Relaxed structures from a DFT study of these cases:
- a 2-atom Mg cluster on Cu(111)
- a single Mg adatom on Cu(111)
- a 3-atom Mg cluster on Cu(111)
- a 4-atom Mg cluster on Cu(111)

They can include metastable forms and reference structures, such as a clean host or a free molecule. Learned potentials proposed many of the starting structures, and made any amorphous part.

A slab (Cu64Mg3), relaxed in PBEsol with the first 32 atoms held:
67
Lattice="10.08 0 0 5.04 8.7295 0 0 0 24.7222" pbc="T T F"
Cu 1.26 0.728 2.002
Cu 3.78 0.728 2.002
Cu 6.3 0.728 2.002
Cu 8.82 0.728 2.002
Cu 2.52 2.91 2.002
Cu 5.04 2.91 2.002
Cu 7.56 2.91 2.002
Cu 10.08 2.91 2.002
Cu 3.78 5.093 2.002
Cu 6.3 5.093 2.002
Cu 8.82 5.093 2.002
Cu 11.34 5.093 2.002
Cu 5.04 7.275 2.002
Cu 7.56 7.275 2.002
Cu 10.08 7.275 2.002
Cu 12.6 7.275 2.002
Cu 2.52 1.455 4.06
Cu 5.04 1.455 4.06
Cu 7.56 1.455 4.06
Cu 10.08 1.455 4.06
Cu 3.78 3.637 4.06
Cu 6.3 3.637 4.06
Cu 8.82 3.637 4.06
Cu 11.34 3.637 4.06
Cu 5.04 5.819 4.06
Cu 7.56 5.819 4.06
Cu 10.08 5.819 4.06
Cu 12.6 5.819 4.06
Cu 6.3 8.002 4.06
Cu 8.82 8.002 4.06
Cu 11.34 8.002 4.06
Cu 13.861 8.002 4.06
Cu 1.261 2.181 6.113
Cu 3.778 2.188 6.114
Cu 6.298 2.181 6.112
Cu 8.819 2.19 6.075
Cu 2.524 4.362 6.077
Cu 5.035 4.36 6.076
Cu 7.566 4.361 6.075
Cu 10.074 4.361 6.076
Cu 8.819 6.549 6.112
Cu 13.858 6.546 6.131
Cu 6.299 6.552 6.076
Cu 11.337 6.552 6.077
Cu 5.044 8.728 6.076
Cu 7.553 8.726 6.115
Cu 10.084 8.726 6.114
Cu 12.595 8.726 6.077
Cu 3.779 0.727 8.127
Cu 8.819 0.766 8.059
Cu 7.564 2.912 8.136
Cu 10.076 2.912 8.136
Cu 6.333 5.071 8.06
Cu 8.82 5.088 8.135
Cu 11.308 5.074 8.063
Cu 5.065 7.294 8.146
Cu 1.248 0.728 8.165
Cu 6.311 0.727 8.163
Cu 2.514 2.921 8.164
Cu 5.045 2.916 8.163
Cu 3.787 5.059 8.15
Cu 7.552 7.263 8.165
Cu 10.084 7.266 8.163
Cu 12.57 7.288 8.151
Mg 12.338 5.633 10.273
Mg 5.351 5.688 10.273
Mg 13.852 8.339 10.271

A slab (Cu64Mg3), relaxed in RPBE with the first 32 atoms held:
67
Lattice="10.3891 0 0 5.1946 8.9972 0 0 0 25.4805" pbc="T T F"
Cu 1.299 0.75 2.063
Cu 3.896 0.75 2.063
Cu 6.493 0.75 2.063
Cu 9.091 0.75 2.063
Cu 2.598 2.999 2.063
Cu 5.194 2.999 2.063
Cu 7.792 2.999 2.063
Cu 10.389 2.999 2.063
Cu 3.896 5.249 2.063
Cu 6.493 5.249 2.063
Cu 9.091 5.249 2.063
Cu 11.688 5.249 2.063
Cu 5.194 7.498 2.063
Cu 7.792 7.498 2.063
Cu 10.389 7.498 2.063
Cu 12.987 7.498 2.063
Cu 2.598 1.5 4.184
Cu 5.194 1.5 4.184
Cu 7.792 1.5 4.184
Cu 10.389 1.5 4.184
Cu 3.896 3.749 4.184
Cu 6.493 3.749 4.184
Cu 9.091 3.749 4.184
Cu 11.688 3.749 4.184
Cu 5.194 5.998 4.184
Cu 7.792 5.998 4.184
Cu 10.389 5.998 4.184
Cu 12.987 5.998 4.184
Cu 6.493 8.248 4.184
Cu 9.091 8.248 4.184
Cu 11.688 8.248 4.184
Cu 14.286 8.248 4.184
Cu 0.014 0.004 6.282
Cu 2.612 0.008 6.277
Cu 5.21 0.004 6.282
Cu 7.806 0.011 6.265
Cu 1.316 2.259 6.282
Cu 3.908 2.26 6.282
Cu 6.507 2.256 6.273
Cu 9.106 2.256 6.273
Cu 2.611 4.504 6.255
Cu 5.212 4.505 6.265
Cu 7.806 4.507 6.273
Cu 10.4 4.504 6.265
Cu 3.912 6.756 6.256
Cu 6.504 6.756 6.281
Cu 9.108 6.756 6.282
Cu 11.7 6.756 6.255
Cu 3.925 5.248 8.335
Cu 11.689 5.248 8.334
Cu 13.002 7.521 8.335
Cu 1.315 0.757 8.37
Cu 3.91 0.757 8.37
Cu 6.509 0.76 8.369
Cu 9.105 0.76 8.369
Cu 2.612 3.019 8.393
Cu 5.212 3.006 8.369
Cu 7.807 3.007 8.366
Cu 10.401 3.006 8.37
Cu 6.511 5.255 8.369
Cu 9.103 5.255 8.369
Cu 5.2 7.5 8.393
Cu 7.807 7.507 8.37
Cu 10.414 7.5 8.392
Mg 13.002 6.003 10.518
Mg 12.938 6.141 13.603
Mg 12.841 6.334 16.939

A slab (Cu64Mg3), relaxed in PBEsol with the first 32 atoms held:
67
Lattice="10.08 0 0 5.04 8.7295 0 0 0 24.7222" pbc="T T F"
Cu 1.26 0.728 2.002
Cu 3.78 0.728 2.002
Cu 6.3 0.728 2.002
Cu 8.82 0.728 2.002
Cu 2.52 2.91 2.002
Cu 5.04 2.91 2.002
Cu 7.56 2.91 2.002
Cu 10.08 2.91 2.002
Cu 3.78 5.093 2.002
Cu 6.3 5.093 2.002
Cu 8.82 5.093 2.002
Cu 11.34 5.093 2.002
Cu 5.04 7.275 2.002
Cu 7.56 7.275 2.002
Cu 10.08 7.275 2.002
Cu 12.6 7.275 2.002
Cu 2.52 1.455 4.06
Cu 5.04 1.455 4.06
Cu 7.56 1.455 4.06
Cu 10.08 1.455 4.06
Cu 3.78 3.637 4.06
Cu 6.3 3.637 4.06
Cu 8.82 3.637 4.06
Cu 11.34 3.637 4.06
Cu 5.04 5.819 4.06
Cu 7.56 5.819 4.06
Cu 10.08 5.819 4.06
Cu 12.6 5.819 4.06
Cu 6.3 8.002 4.06
Cu 8.82 8.002 4.06
Cu 11.34 8.002 4.06
Cu 13.861 8.002 4.06
Cu 0.013 0.004 6.1
Cu 2.534 0.007 6.096
Cu 5.055 0.004 6.1
Cu 7.574 0.011 6.084
Cu 1.276 2.192 6.1
Cu 3.792 2.192 6.1
Cu 6.313 2.189 6.092
Cu 8.835 2.189 6.092
Cu 2.534 4.37 6.075
Cu 5.057 4.37 6.084
Cu 7.574 4.373 6.092
Cu 10.09 4.37 6.084
Cu 3.795 6.555 6.075
Cu 6.311 6.555 6.1
Cu 8.837 6.555 6.1
Cu 11.352 6.555 6.075
Cu 1.276 0.734 8.127
Cu 3.793 0.734 8.127
Cu 6.315 0.738 8.127
Cu 8.834 0.738 8.127
Cu 5.057 2.917 8.127
Cu 7.575 2.917 8.123
Cu 10.092 2.916 8.127
Cu 3.808 5.092 8.093
Cu 6.317 5.098 8.127
Cu 8.832 5.098 8.127
Cu 11.341 5.092 8.093
Cu 5.045 7.277 8.149
Cu 7.575 7.284 8.127
Cu 10.104 7.277 8.149
Cu 12.615 7.297 8.093
Cu 2.534 2.929 8.15
Mg 12.615 5.824 10.212
Mg 12.553 5.959 13.205
Mg 12.458 6.146 16.442

A slab (Cu64Mg4), relaxed in r2SCAN+rVV10 with the first 32 atoms held:
68
Lattice="10.0709 0 0 5.0354 8.7217 0 0 0 24.7" pbc="T T F"
Cu 1.259 0.727 2
Cu 3.777 0.727 2
Cu 6.294 0.727 2
Cu 8.812 0.727 2
Cu 2.518 2.907 2
Cu 5.035 2.907 2
Cu 7.553 2.907 2
Cu 10.071 2.907 2
Cu 3.777 5.088 2
Cu 6.294 5.088 2
Cu 8.812 5.088 2
Cu 11.33 5.088 2
Cu 5.035 7.268 2
Cu 7.553 7.268 2
Cu 10.071 7.268 2
Cu 12.589 7.268 2
Cu 2.518 1.454 4.056
Cu 5.035 1.454 4.056
Cu 7.553 1.454 4.056
Cu 10.071 1.454 4.056
Cu 3.777 3.634 4.056
Cu 6.294 3.634 4.056
Cu 8.812 3.634 4.056
Cu 11.33 3.634 4.056
Cu 5.035 5.814 4.056
Cu 7.553 5.814 4.056
Cu 10.071 5.814 4.056
Cu 12.589 5.814 4.056
Cu 6.294 7.995 4.056
Cu 8.812 7.995 4.056
Cu 11.33 7.995 4.056
Cu 13.848 7.995 4.056
Cu 5.037 0.005 6.06
Cu 7.572 -0.001 6.06
Cu 1.273 2.184 6.099
Cu 3.778 2.186 6.108
Cu 6.29 2.201 6.061
Cu 8.819 2.182 6.099
Cu 2.524 4.358 6.102
Cu 5.03 4.371 6.104
Cu 7.538 4.363 6.059
Cu 10.084 4.354 6.06
Cu 3.787 6.546 6.102
Cu 6.297 6.546 6.106
Cu 8.812 6.546 6.061
Cu 11.349 6.536 6.081
Cu 5.045 8.718 6.095
Cu 7.571 8.717 6.096
Cu 6.339 0.777 8.024
Cu 8.792 5.035 8.024
Cu 1.262 0.728 8.104
Cu 8.826 0.734 8.138
Cu 5.048 2.916 8.149
Cu 7.555 2.912 8.118
Cu 10.075 2.899 8.141
Cu 3.773 5.097 8.144
Cu 6.298 5.084 8.145
Cu 11.292 5.064 8.134
Cu 10.087 7.265 8.067
Cu 12.596 7.321 8.138
Cu 3.832 0.743 8.159
Cu 2.525 2.903 8.204
Cu 7.57 7.223 8.163
Cu 5.046 7.272 8.187
Mg 2.471 0.065 10.257
Mg 12.479 5.861 10.258
Mg 9.206 6.033 10.265
Mg 10.729 8.637 10.265

A slab (Cu64Mg4), relaxed in r2SCAN+rVV10 with the first 32 atoms held:
68
Lattice="10.0709 0 0 5.0354 8.7217 0 0 0 24.7" pbc="T T F"
Cu 1.259 0.727 2
Cu 3.777 0.727 2
Cu 6.294 0.727 2
Cu 8.812 0.727 2
Cu 2.518 2.907 2
Cu 5.035 2.907 2
Cu 7.553 2.907 2
Cu 10.071 2.907 2
Cu 3.777 5.088 2
Cu 6.294 5.088 2
Cu 8.812 5.088 2
Cu 11.33 5.088 2
Cu 5.035 7.268 2
Cu 7.553 7.268 2
Cu 10.071 7.268 2
Cu 12.589 7.268 2
Cu 2.518 1.454 4.056
Cu 5.035 1.454 4.056
Cu 7.553 1.454 4.056
Cu 10.071 1.454 4.056
Cu 3.777 3.634 4.056
Cu 6.294 3.634 4.056
Cu 8.812 3.634 4.056
Cu 11.33 3.634 4.056
Cu 5.035 5.814 4.056
Cu 7.553 5.814 4.056
Cu 10.071 5.814 4.056
Cu 12.589 5.814 4.056
Cu 6.294 7.995 4.056
Cu 8.812 7.995 4.056
Cu 11.33 7.995 4.056
Cu 13.848 7.995 4.056
Cu 5.032 0.003 6.059
Cu 1.267 2.178 6.109
Cu 3.772 2.186 6.107
Cu 6.286 2.197 6.065
Cu 8.815 2.178 6.106
Cu 10.08 4.349 6.065
Cu 2.515 4.355 6.103
Cu 5.027 4.366 6.099
Cu 7.534 4.359 6.064
Cu 3.779 6.546 6.105
Cu 6.288 6.543 6.109
Cu 8.806 6.542 6.062
Cu 11.344 6.534 6.091
Cu 5.042 8.716 6.109
Cu 7.564 8.714 6.1
Cu 12.603 8.717 6.068
Cu 6.327 0.776 8.03
Cu 8.786 5.032 8.029
Cu 1.268 0.72 8.136
Cu 3.828 0.746 8.146
Cu 5.042 2.916 8.148
Cu 7.551 2.907 8.127
Cu 3.776 5.087 8.126
Cu 6.291 5.077 8.149
Cu 11.285 5.065 8.149
Cu 10.068 7.27 8.069
Cu 8.819 0.728 8.151
Cu 2.521 2.905 8.204
Cu 10.072 2.896 8.15
Cu 7.562 7.216 8.159
Cu 5.038 7.265 8.197
Cu 12.586 7.312 8.161
Mg 12.573 5.785 10.265
Mg 9.323 5.962 10.272
Mg 10.894 8.531 10.273
Mg 7.619 8.717 10.268

A slab (Cu64Mg4), relaxed in r2SCAN+rVV10 with the first 32 atoms held:
68
Lattice="10.0709 0 0 5.0354 8.7217 0 0 0 24.7" pbc="T T F"
Cu 1.259 0.727 2
Cu 3.777 0.727 2
Cu 6.294 0.727 2
Cu 8.812 0.727 2
Cu 2.518 2.907 2
Cu 5.035 2.907 2
Cu 7.553 2.907 2
Cu 10.071 2.907 2
Cu 3.777 5.088 2
Cu 6.294 5.088 2
Cu 8.812 5.088 2
Cu 11.33 5.088 2
Cu 5.035 7.268 2
Cu 7.553 7.268 2
Cu 10.071 7.268 2
Cu 12.589 7.268 2
Cu 2.518 1.454 4.056
Cu 5.035 1.454 4.056
Cu 7.553 1.454 4.056
Cu 10.071 1.454 4.056
Cu 3.777 3.634 4.056
Cu 6.294 3.634 4.056
Cu 8.812 3.634 4.056
Cu 11.33 3.634 4.056
Cu 5.035 5.814 4.056
Cu 7.553 5.814 4.056
Cu 10.071 5.814 4.056
Cu 12.589 5.814 4.056
Cu 6.294 7.995 4.056
Cu 8.812 7.995 4.056
Cu 11.33 7.995 4.056
Cu 13.848 7.995 4.056
Cu 0.018 0.001 6.062
Cu 2.518 0.001 6.06
Cu 5.055 0.005 6.07
Cu 7.553 0.005 6.07
Cu 1.269 2.188 6.102
Cu 3.79 2.193 6.069
Cu 6.306 2.186 6.111
Cu 8.817 2.197 6.071
Cu 2.534 4.364 6.107
Cu 5.041 4.357 6.069
Cu 7.571 4.357 6.07
Cu 10.08 4.365 6.105
Cu 3.787 6.546 6.102
Cu 8.824 6.547 6.101
Cu 6.305 6.557 6.061
Cu 11.341 6.552 6.106
Cu 3.751 0.711 8.026
Cu 8.855 0.718 8.027
Cu 6.311 5.131 8.023
Cu 1.269 0.729 8.124
Cu 2.534 2.903 8.146
Cu 10.072 2.905 8.147
Cu 8.815 5.093 8.143
Cu 11.343 5.094 8.115
Cu 5.051 7.275 8.128
Cu 7.561 7.276 8.123
Cu 10.078 7.286 8.146
Cu 12.606 7.286 8.148
Cu 6.304 0.722 8.158
Cu 5.032 2.912 8.154
Cu 7.57 2.924 8.17
Cu 3.804 5.09 8.151
Mg 4.658 1.226 10.269
Mg 7.954 1.212 10.271
Mg 6.19 4.124 10.27
Mg 6.328 2.216 12.579

A slab (Cu64Mg4), relaxed in r2SCAN+rVV10 with the first 32 atoms held:
68
Lattice="10.0709 0 0 5.0354 8.7217 0 0 0 24.7" pbc="T T F"
Cu 1.259 0.727 2
Cu 3.777 0.727 2
Cu 6.294 0.727 2
Cu 8.812 0.727 2
Cu 2.518 2.907 2
Cu 5.035 2.907 2
Cu 7.553 2.907 2
Cu 10.071 2.907 2
Cu 3.777 5.088 2
Cu 6.294 5.088 2
Cu 8.812 5.088 2
Cu 11.33 5.088 2
Cu 5.035 7.268 2
Cu 7.553 7.268 2
Cu 10.071 7.268 2
Cu 12.589 7.268 2
Cu 2.518 1.454 4.056
Cu 5.035 1.454 4.056
Cu 7.553 1.454 4.056
Cu 10.071 1.454 4.056
Cu 3.777 3.634 4.056
Cu 6.294 3.634 4.056
Cu 8.812 3.634 4.056
Cu 11.33 3.634 4.056
Cu 5.035 5.814 4.056
Cu 7.553 5.814 4.056
Cu 10.071 5.814 4.056
Cu 12.589 5.814 4.056
Cu 6.294 7.995 4.056
Cu 8.812 7.995 4.056
Cu 11.33 7.995 4.056
Cu 13.848 7.995 4.056
Cu 2.544 0.003 6.078
Cu 5.041 0.002 6.077
Cu 1.281 2.199 6.073
Cu 3.793 2.185 6.105
Cu 6.305 2.199 6.073
Cu 8.829 2.189 6.104
Cu 2.535 4.369 6.109
Cu 5.052 4.371 6.11
Cu 7.557 4.369 6.073
Cu 10.099 4.369 6.073
Cu 3.792 6.55 6.11
Cu 6.314 6.553 6.105
Cu 8.827 6.561 6.078
Cu 11.342 6.552 6.105
Cu 5.044 8.72 6.073
Cu 12.61 8.72 6.073
Cu 1.239 0.756 8.031
Cu 6.349 0.758 8.033
Cu 8.829 5.055 8.031
Cu 8.829 0.734 8.134
Cu 7.569 2.918 8.134
Cu 10.091 2.917 8.135
Cu 3.794 5.096 8.128
Cu 3.8 0.742 8.165
Cu 2.53 2.902 8.156
Cu 5.06 2.907 8.153
Cu 6.327 5.099 8.155
Cu 11.335 5.096 8.153
Cu 5.058 7.288 8.152
Cu 7.563 7.279 8.168
Cu 10.091 7.271 8.165
Cu 12.597 7.289 8.155
Mg 5.467 0.207 10.276
Mg 2.159 0.286 10.275
Mg 8.8 6.09 10.275
Mg 8.821 8.001 12.591

A slab (Cu64Mg4), relaxed in RPBE with the first 32 atoms held:
68
Lattice="10.3891 0 0 5.1946 8.9972 0 0 0 25.4805" pbc="T T F"
Cu 1.299 0.75 2.063
Cu 3.896 0.75 2.063
Cu 6.493 0.75 2.063
Cu 9.091 0.75 2.063
Cu 2.598 2.999 2.063
Cu 5.194 2.999 2.063
Cu 7.792 2.999 2.063
Cu 10.389 2.999 2.063
Cu 3.896 5.249 2.063
Cu 6.493 5.249 2.063
Cu 9.091 5.249 2.063
Cu 11.688 5.249 2.063
Cu 5.194 7.498 2.063
Cu 7.792 7.498 2.063
Cu 10.389 7.498 2.063
Cu 12.987 7.498 2.063
Cu 2.598 1.5 4.184
Cu 5.194 1.5 4.184
Cu 7.792 1.5 4.184
Cu 10.389 1.5 4.184
Cu 3.896 3.749 4.184
Cu 6.493 3.749 4.184
Cu 9.091 3.749 4.184
Cu 11.688 3.749 4.184
Cu 5.194 5.998 4.184
Cu 7.792 5.998 4.184
Cu 10.389 5.998 4.184
Cu 12.987 5.998 4.184
Cu 6.493 8.248 4.184
Cu 9.091 8.248 4.184
Cu 11.688 8.248 4.184
Cu 14.286 8.248 4.184
Cu 5.192 0.005 6.245
Cu 9.085 6.749 6.246
Cu 1.309 2.24 6.301
Cu 9.094 2.247 6.286
Cu 3.891 2.256 6.291
Cu 6.485 2.264 6.252
Cu 5.178 4.509 6.288
Cu 7.776 4.498 6.252
Cu 10.399 4.489 6.254
Cu 12.983 4.494 6.291
Cu 6.487 6.75 6.292
Cu 11.703 6.74 6.276
Cu 14.286 6.754 6.292
Cu 5.208 8.994 6.301
Cu 7.806 8.989 6.287
Cu 12.999 8.993 6.255
Cu 6.527 0.8 8.286
Cu 9.065 5.195 8.285
Cu 10.385 7.502 8.31
Cu 1.326 0.734 8.41
Cu 3.95 0.776 8.395
Cu 9.104 0.754 8.392
Cu 2.601 2.998 8.448
Cu 5.201 3.013 8.386
Cu 7.792 2.999 8.366
Cu 10.392 2.984 8.391
Cu 6.486 5.237 8.387
Cu 11.642 5.222 8.402
Cu 3.881 5.257 8.396
Cu 7.798 7.44 8.404
Cu 5.198 7.495 8.443
Cu 12.985 7.549 8.41
Mg 12.912 6.018 10.586
Mg 9.662 6.168 10.583
Mg 11.218 8.771 10.585
Mg 7.943 8.934 10.588

A slab (Cu64Mg4), relaxed in PBEsol with the first 32 atoms held:
68
Lattice="10.08 0 0 5.04 8.7295 0 0 0 24.7222" pbc="T T F"
Cu 1.26 0.728 2.002
Cu 3.78 0.728 2.002
Cu 6.3 0.728 2.002
Cu 8.82 0.728 2.002
Cu 2.52 2.91 2.002
Cu 5.04 2.91 2.002
Cu 7.56 2.91 2.002
Cu 10.08 2.91 2.002
Cu 3.78 5.093 2.002
Cu 6.3 5.093 2.002
Cu 8.82 5.093 2.002
Cu 11.34 5.093 2.002
Cu 5.04 7.275 2.002
Cu 7.56 7.275 2.002
Cu 10.08 7.275 2.002
Cu 12.6 7.275 2.002
Cu 2.52 1.455 4.06
Cu 5.04 1.455 4.06
Cu 7.56 1.455 4.06
Cu 10.08 1.455 4.06
Cu 3.78 3.637 4.06
Cu 6.3 3.637 4.06
Cu 8.82 3.637 4.06
Cu 11.34 3.637 4.06
Cu 5.04 5.819 4.06
Cu 7.56 5.819 4.06
Cu 10.08 5.819 4.06
Cu 12.6 5.819 4.06
Cu 6.3 8.002 4.06
Cu 8.82 8.002 4.06
Cu 11.34 8.002 4.06
Cu 13.861 8.002 4.06
Cu 5.037 0.003 6.064
Cu 1.268 2.179 6.114
Cu 3.776 2.188 6.112
Cu 6.292 2.199 6.07
Cu 8.823 2.18 6.111
Cu 2.517 4.359 6.108
Cu 5.032 4.37 6.104
Cu 7.541 4.362 6.069
Cu 10.089 4.353 6.07
Cu 6.294 6.548 6.114
Cu 8.814 6.548 6.067
Cu 11.354 6.539 6.096
Cu 3.782 6.552 6.11
Cu 5.046 8.724 6.114
Cu 7.571 8.722 6.105
Cu 12.614 8.725 6.073
Cu 6.332 0.777 8.036
Cu 8.794 5.036 8.035
Cu 1.269 0.721 8.143
Cu 7.558 2.909 8.133
Cu 3.78 5.091 8.133
Cu 10.077 7.277 8.075
Cu 3.831 0.747 8.152
Cu 8.827 0.729 8.158
Cu 2.523 2.908 8.21
Cu 5.046 2.918 8.154
Cu 10.081 2.899 8.156
Cu 6.297 5.082 8.155
Cu 11.295 5.069 8.155
Cu 7.569 7.223 8.165
Cu 5.043 7.271 8.204
Cu 12.598 7.319 8.168
Mg 12.584 5.791 10.273
Mg 9.331 5.967 10.28
Mg 10.904 8.539 10.281
Mg 7.626 8.725 10.276

A slab (Cu64Mg4), relaxed in RPBE with the first 32 atoms held:
68
Lattice="10.3891 0 0 5.1946 8.9972 0 0 0 25.4805" pbc="T T F"
Cu 1.299 0.75 2.063
Cu 3.896 0.75 2.063
Cu 6.493 0.75 2.063
Cu 9.091 0.75 2.063
Cu 2.598 2.999 2.063
Cu 5.194 2.999 2.063
Cu 7.792 2.999 2.063
Cu 10.389 2.999 2.063
Cu 3.896 5.249 2.063
Cu 6.493 5.249 2.063
Cu 9.091 5.249 2.063
Cu 11.688 5.249 2.063
Cu 5.194 7.498 2.063
Cu 7.792 7.498 2.063
Cu 10.389 7.498 2.063
Cu 12.987 7.498 2.063
Cu 2.598 1.5 4.184
Cu 5.194 1.5 4.184
Cu 7.792 1.5 4.184
Cu 10.389 1.5 4.184
Cu 3.896 3.749 4.184
Cu 6.493 3.749 4.184
Cu 9.091 3.749 4.184
Cu 11.688 3.749 4.184
Cu 5.194 5.998 4.184
Cu 7.792 5.998 4.184
Cu 10.389 5.998 4.184
Cu 12.987 5.998 4.184
Cu 6.493 8.248 4.184
Cu 9.091 8.248 4.184
Cu 11.688 8.248 4.184
Cu 14.286 8.248 4.184
Cu 6.485 2.245 6.304
Cu 11.679 2.247 6.29
Cu 3.893 2.253 6.264
Cu 9.075 2.254 6.267
Cu 2.594 4.492 6.298
Cu 5.183 4.486 6.265
Cu 7.788 4.485 6.267
Cu 10.378 4.492 6.296
Cu 9.084 6.744 6.289
Cu 11.68 6.748 6.297
Cu 14.275 6.741 6.292
Cu 6.484 6.75 6.255
Cu 5.191 8.99 6.256
Cu 7.777 8.99 6.255
Cu 10.392 8.994 6.265
Cu 12.969 8.993 6.266
Cu 3.853 0.725 8.291
Cu 9.114 0.728 8.296
Cu 6.487 5.282 8.295
Cu 1.29 0.742 8.374
Cu 6.488 0.73 8.415
Cu 2.593 2.985 8.401
Cu 5.169 2.998 8.412
Cu 7.792 3.008 8.424
Cu 10.374 2.986 8.401
Cu 3.902 5.242 8.406
Cu 9.075 5.246 8.398
Cu 11.682 5.245 8.371
Cu 5.19 7.495 8.375
Cu 7.78 7.496 8.373
Cu 10.377 7.505 8.402
Cu 12.985 7.502 8.401
Mg 4.834 1.268 10.588
Mg 8.129 1.3 10.591
Mg 6.394 4.159 10.592
Mg 6.48 2.254 12.99

A slab (Cu64Mg4), relaxed in PBEsol with the first 32 atoms held:
68
Lattice="10.08 0 0 5.04 8.7295 0 0 0 24.7222" pbc="T T F"
Cu 1.26 0.728 2.002
Cu 3.78 0.728 2.002
Cu 6.3 0.728 2.002
Cu 8.82 0.728 2.002
Cu 2.52 2.91 2.002
Cu 5.04 2.91 2.002
Cu 7.56 2.91 2.002
Cu 10.08 2.91 2.002
Cu 3.78 5.093 2.002
Cu 6.3 5.093 2.002
Cu 8.82 5.093 2.002
Cu 11.34 5.093 2.002
Cu 5.04 7.275 2.002
Cu 7.56 7.275 2.002
Cu 10.08 7.275 2.002
Cu 12.6 7.275 2.002
Cu 2.52 1.455 4.06
Cu 5.04 1.455 4.06
Cu 7.56 1.455 4.06
Cu 10.08 1.455 4.06
Cu 3.78 3.637 4.06
Cu 6.3 3.637 4.06
Cu 8.82 3.637 4.06
Cu 11.34 3.637 4.06
Cu 5.04 5.819 4.06
Cu 7.56 5.819 4.06
Cu 10.08 5.819 4.06
Cu 12.6 5.819 4.06
Cu 6.3 8.002 4.06
Cu 8.82 8.002 4.06
Cu 11.34 8.002 4.06
Cu 13.861 8.002 4.06
Cu 0.018 0.001 6.067
Cu 2.521 0.001 6.065
Cu 5.06 0.005 6.075
Cu 7.56 0.005 6.075
Cu 1.27 2.19 6.107
Cu 3.793 2.196 6.074
Cu 6.311 2.188 6.116
Cu 8.825 2.199 6.077
Cu 2.536 4.368 6.112
Cu 5.045 4.361 6.074
Cu 7.578 4.361 6.075
Cu 10.089 4.369 6.11
Cu 3.791 6.552 6.107
Cu 6.311 6.563 6.066
Cu 8.832 6.553 6.106
Cu 11.351 6.558 6.111
Cu 3.754 0.711 8.032
Cu 8.863 0.718 8.033
Cu 6.317 5.136 8.029
Cu 1.27 0.729 8.13
Cu 8.823 5.097 8.149
Cu 11.353 5.098 8.121
Cu 5.056 7.282 8.134
Cu 7.568 7.283 8.129
Cu 6.31 0.722 8.164
Cu 2.537 2.905 8.152
Cu 5.037 2.915 8.16
Cu 7.577 2.927 8.176
Cu 10.081 2.908 8.153
Cu 3.808 5.095 8.158
Cu 10.087 7.292 8.152
Cu 12.617 7.293 8.154
Mg 4.662 1.227 10.277
Mg 7.961 1.213 10.279
Mg 6.195 4.128 10.278
Mg 6.334 2.218 12.589
